Relaxed crystal structures

Ca2NiPdO6 (C2/m), relaxed in r2SCAN:
{"group": "C2/m", "cell": {"a": 9.708, "b": 3.014, "c": 7.233, "beta": 90.43}, "sites": [["Pd", "2a", 0, 0, 0], ["Ni", "2c", 0, 0, 0.5], ["Ca", "4i", 0.2522, 0, 0.2553], ["O", "4i", 0.9282, 0, 0.2592], ["O", "4i", 0.6204, 0, 0.4532], ["O", "4i", 0.6335, 0, 0.0446]]}

CaPdO2 (C2/m), relaxed in r2SCAN:
{"group": "C2/m", "cell": {"a": 6.637, "b": 3.095, "c": 6.251, "beta": 125.17}, "sites": [["Pd", "2a", 0, 0, 0], ["Ca", "2d", 0, 0.5, 0.5], ["O", "4i", 0.3211, 0, 0.7384]]}
